Relaxed point defects in RbLiZnO2 (C2/c)

Each is one defect in a periodic cell, named by the atoms that it adds and removes. Nearby atoms may have rearranged, and its site needn't be the most stable one. Unless it was free, the lattice is the bulk crystal's, which may come from another functional.

One interstitial H atom (HLi12O24Rb12Zn12, charge +1), loosely relaxed in r2SCAN:
61
Lattice="0 9.5202 0 -9.2467 4.7601 -0.1605 3.2192 4.7601 9.2575" pbc="T T T"
H -7.905 7.463 -0.006
O -5.454 3.665 0.348
O -8.306 8.327 0.297
O -2.299 8.351 0.387
Rb -6.912 10.782 1.038
Rb -0.779 1.227 1.123
Zn -6.975 4.712 1.066
Zn -0.862 4.746 1.148
Rb -3.825 6.002 1.12
Zn -3.811 9.459 1.112
Li -3.849 12.034 1.106
Li -0.753 7.322 1.172
Li -6.659 7.227 1.337
O -8.479 13.134 1.745
O -2.244 3.575 1.827
O -5.278 8.337 1.85
O -6.895 5.911 2.683
O -0.746 5.919 2.726
O -3.826 10.703 2.679
Zn -2.268 4.824 3.434
Rb -2.273 8.268 3.429
Zn -5.352 9.606 3.382
Li -2.254 11.755 3.401
Rb -5.354 13.046 3.376
Rb 0.761 3.514 3.487
Li -5.271 7.012 3.478
Li 0.795 6.992 3.462
Zn 0.783 9.592 3.5
O -6.902 10.674 4.032
O -3.771 5.926 4.125
O -0.738 10.684 4.176
O -5.326 8.372 4.977
O -2.238 13.127 5.003
O 0.788 8.361 5.073
Zn -6.882 9.435 5.616
Rb -3.703 10.768 5.623
Li -6.943 12.031 5.566
Rb -6.881 15.524 5.631
Li -3.773 7.302 5.732
Zn -3.763 14.208 5.687
Rb -0.72 6.028 5.767
Zn -0.724 9.469 5.769
Li -0.715 12.059 5.763
O -5.309 13.097 6.368
O -2.256 8.396 6.479
O 0.849 13.101 6.489
O 2.321 5.929 7.33
O -3.76 15.44 7.273
O -0.734 10.712 7.36
Li -5.398 11.619 7.597
Zn -5.275 14.348 7.9
Li -2.224 7.028 8.022
Rb -2.201 13.071 8.042
Rb -5.31 17.791 7.97
Rb 0.819 8.271 8.053
Zn -2.248 9.642 8.051
Li 0.842 11.773 8.057
Zn 0.837 14.339 8.058
O 2.486 10.611 8.83
O -3.873 10.815 8.786
O -0.662 15.452 8.789

One interstitial H atom (HLi12O24Rb12Zn12, charge -1), loosely relaxed in r2SCAN:
61
Lattice="0 9.5202 0 -9.2467 4.7601 -0.1605 3.2192 4.7601 9.2575" pbc="T T T"
O -8.468 8.341 0.325
O -5.404 3.658 0.384
O -2.319 8.366 0.367
Rb -0.858 1.224 1.025
Zn -6.966 4.689 1.008
Rb -3.821 6.041 1.043
Rb -6.919 10.785 1.008
Zn -0.744 4.668 1.147
Li -0.79 7.278 1.134
Zn -3.838 9.495 1.055
Li -3.841 12.097 1.133
Li -7.008 7.281 1.155
O -8.463 13.101 1.71
O -2.286 3.62 1.82
O -5.352 8.375 1.796
O -6.925 5.944 2.583
O -0.752 5.946 2.693
O -3.828 10.732 2.687
Li -5.285 7.077 3.347
Zn -2.286 4.852 3.387
Li 0.832 7.021 3.404
Rb -2.322 8.302 3.389
Zn -5.329 9.643 3.351
Zn 0.782 9.615 3.418
Li -2.25 11.772 3.388
Rb -5.34 13.058 3.372
Rb 0.712 3.472 3.574
O -0.787 10.611 4.033
O -6.898 10.684 4.021
O -3.793 5.918 4.121
O -5.15 8.433 4.911
O -2.208 13.126 4.933
O 0.899 8.451 5.044
Rb -6.594 15.397 5.474
Rb -0.656 6.189 5.574
Zn -6.776 9.421 5.607
Rb -3.648 10.783 5.644
Li -6.87 12.005 5.626
Li -3.72 7.324 5.712
Zn -0.649 9.587 5.725
Zn -3.645 14.196 5.732
Li -0.573 12.324 6.113
O -2.137 8.368 6.431
O 1.338 12.768 6.407
O -5.211 13.057 6.411
H -0.689 13.848 7.102
O 2.257 5.916 7.315
O -3.777 15.445 7.281
O -0.741 10.737 7.353
Li -5.355 11.669 7.883
Zn 0.646 14.235 7.898
Rb -5.396 17.755 7.941
Li -2.137 6.962 8.044
Zn -2.242 9.564 8.009
Li 0.984 11.695 7.999
Zn -5.305 14.313 7.964
Rb 0.842 8.285 8.056
Rb -2.521 12.943 8.253
O -3.866 10.569 8.634
O 2.435 10.628 8.814
O -0.626 15.623 8.938

One interstitial H atom (HLi12O24Rb12Zn12, atomic moments summing to 0.7 μB), loosely relaxed in r2SCAN:
61
Lattice="0 9.5202 0 -9.2467 4.7601 -0.1605 3.2192 4.7601 9.2575" pbc="T T T"
O -8.5 8.389 0.279
O -5.417 3.665 0.375
O -2.31 8.427 0.484
Zn -6.946 4.719 1.048
Li -6.941 7.296 1.027
Rb -6.92 10.81 1.031
Zn -0.785 4.729 1.123
Rb -3.852 6.061 1.089
Zn -3.869 9.5 1.146
Li -3.874 12.11 1.126
Rb -0.749 1.28 1.153
Li -0.767 7.323 1.173
O -8.455 13.128 1.739
O -2.3 3.625 1.82
O -5.398 8.384 1.799
O -6.937 5.943 2.623
O -0.771 5.949 2.713
O -3.863 10.728 2.727
Rb 0.805 3.53 3.343
Zn -2.288 4.842 3.401
Li -5.363 7.036 3.355
Rb -2.316 8.278 3.438
Zn -5.372 9.619 3.384
Li -2.31 11.766 3.385
Rb -5.385 13.033 3.373
Li 0.797 7.01 3.463
Zn 0.783 9.603 3.476
O -3.822 5.909 4.112
O -0.791 10.633 4.12
O -6.919 10.686 4.059
O -5.278 8.394 4.962
O -2.235 13.131 4.985
O 0.837 8.38 5.069
Rb -6.693 15.415 5.549
Zn -6.824 9.457 5.634
Li -0.777 11.937 5.576
Li -6.877 12.033 5.643
Rb -0.755 6.095 5.693
Li -3.779 7.298 5.715
Rb -3.757 10.783 5.696
Zn -3.755 14.197 5.698
Zn -0.696 9.452 5.755
O 1.01 12.768 6.023
O -5.278 13.092 6.398
O -2.222 8.376 6.467
H 0.449 13.301 6.689
O -0.705 10.713 7.317
O -3.764 15.45 7.269
O 2.373 5.894 7.38
Zn -2.218 9.626 8.036
Li -5.287 11.766 7.963
Zn -5.285 14.36 7.965
Rb -5.302 17.798 7.986
Li -2.209 7.048 8.052
Rb 0.869 8.29 8.077
Li 0.896 11.711 8.057
Rb -2.256 13.046 8.058
Zn 0.773 14.481 8.193
O -3.762 10.702 8.714
O 2.418 10.701 8.794
O -0.716 15.579 8.908
